Relaxed structures from a DFT study of one Ta atom on free-standing monolayer 1H-WS2 with a vacancy of one W and three of its S neighbours (cut from the upper face)

They can include metastable forms and reference structures, such as a clean host or a free molecule. Learned potentials proposed many of the starting structures, and made any amorphous part.

A slab (S51TaW26, net moment 3 μB), relaxed in r2SCAN+rVV10:
78
Lattice="14.2655 8.2362 0 -14.2655 8.2362 0 0 0 17" pbc="T T F"
S 0.059 1.794 6.811
S -1.524 15.524 6.812
S -3.163 1.826 6.924
S -1.595 4.566 6.935
S 9.514 7.334 6.935
S -4.775 4.561 7.033
S 1.612 4.553 6.954
S 4.755 4.566 7.008
S -6.369 7.31 7.049
S -3.183 7.31 7.015
S 0.005 7.328 6.994
S 3.179 7.328 7.018
S 6.343 7.337 7.015
S -11.12 10.013 7.006
S -7.937 10.053 7.026
S -4.757 10.055 7.018
S -1.577 10.07 7.008
S 1.59 10.083 7.026
S 4.75 10.096 7.048
S 7.928 10.091 7.033
S -6.344 12.804 6.993
S -3.137 12.8 6.954
S 0.034 12.859 7.006
S -7.964 4.598 7.075
S -9.602 7.326 7.07
S 3.12 12.888 7.07
Ta -0.07 0.041 8.407
W -1.499 2.686 8.418
W 11.19 8.191 8.418
W 1.523 2.714 8.481
W 0.003 5.451 8.513
W -4.72 13.744 8.514
W -1.589 13.796 8.481
W -4.708 2.718 8.571
W 4.736 2.74 8.573
W -9.566 5.523 8.64
W -6.345 5.486 8.616
W -3.157 5.458 8.562
W 3.165 5.475 8.561
W 6.347 5.494 8.563
W -11.188 8.243 8.629
W -7.96 8.239 8.605
W -4.759 8.229 8.59
W -1.585 8.228 8.564
W 1.584 8.235 8.574
W 4.759 8.243 8.589
W 7.959 8.241 8.561
W -6.34 10.983 8.574
W -3.159 10.994 8.561
W -0.006 11 8.574
W 3.15 11.01 8.605
W 6.342 10.987 8.616
W 1.533 13.803 8.629
S -2.942 1.698 10.042
S 3.072 1.852 10.117
S -4.716 4.539 10.146
S -1.531 4.456 10.058
S 1.535 4.503 10.082
S 4.754 4.575 10.128
S 7.962 4.601 10.107
S -3.155 7.292 10.132
S -0.003 7.276 10.107
S 3.163 7.304 10.136
S 6.373 7.322 10.132
S 9.64 7.334 10.058
S -12.883 7.438 10.125
S -7.94 10.084 10.145
S -4.745 10.081 10.136
S -1.585 10.067 10.129
S 1.562 10.07 10.145
S 7.976 10.05 10.146
S -3.133 12.891 10.082
S -0.068 12.886 10.118
S -7.94 4.584 10.181
S -6.35 7.328 10.164
S -9.583 7.375 10.189
S 4.744 10.071 10.164
S 3.087 12.847 10.189

A slab (S51TaW26, net moment 3 μB), relaxed in r2SCAN+rVV10:
78
Lattice="14.2655 8.2362 0 -14.2655 8.2362 0 0 0 17" pbc="T T F"
S -1.581 4.676 6.815
S 9.424 7.267 6.815
S 0.049 1.739 6.925
S -3.169 1.83 6.855
S 1.615 4.558 6.926
S 0.018 7.367 6.946
S -6.372 12.773 6.945
S -3.14 12.795 6.926
S -1.484 15.559 6.924
S -4.773 4.539 6.995
S 4.742 4.551 6.97
S -9.559 7.302 7.042
S -6.355 7.294 7.019
S -3.185 7.34 6.964
S 3.177 7.331 6.977
S 6.315 7.324 6.963
S -11.128 9.984 6.98
S -7.946 10.035 6.998
S -4.76 10.054 6.977
S -1.571 10.09 6.97
S 1.602 10.1 6.997
S 4.771 10.092 7.019
S 7.947 10.1 6.994
S 0.055 12.882 6.98
S 3.162 12.864 7.042
S -7.943 4.586 7.06
W -1.513 2.842 8.333
W 11.046 8.126 8.332
W -4.659 2.69 8.518
W 1.55 2.742 8.475
W 4.728 2.733 8.546
W -3.152 5.48 8.495
W 0.003 5.493 8.46
W 3.163 5.483 8.526
W 6.332 5.482 8.517
W -1.581 8.247 8.517
W 1.592 8.249 8.537
W 7.942 8.225 8.495
W -6.348 10.969 8.537
W -3.167 10.991 8.526
W -0.003 11.012 8.546
W -4.756 13.723 8.459
W -1.6 13.759 8.475
W -9.539 5.507 8.626
W -6.323 5.472 8.594
W -11.086 8.249 8.628
W -7.936 8.221 8.579
W -4.755 8.235 8.552
W 4.756 8.236 8.552
W 3.178 10.998 8.579
W 6.365 10.976 8.594
W 1.578 13.713 8.628
Ta 13.652 8.588 8.797
S -12.952 7.478 9.761
S -2.611 1.507 10.015
S -1.538 4.528 10.008
S 9.574 7.304 10.008
S 3.076 1.871 10.115
S -4.672 4.51 10.097
S 1.525 4.54 10.052
S 4.749 4.575 10.094
S 7.941 4.585 10.063
S -6.321 7.318 10.139
S -3.149 7.301 10.082
S -0.001 7.303 10.063
S 3.162 7.308 10.102
S 6.368 7.313 10.082
S 8.023 10.027 10.097
S -7.938 10.078 10.113
S -4.748 10.08 10.102
S -1.587 10.072 10.094
S 1.568 10.072 10.113
S 4.767 10.052 10.138
S -3.169 12.882 10.052
S -0.082 12.874 10.115
S -7.911 4.567 10.166
S -9.531 7.365 10.185
S 3.122 12.807 10.185
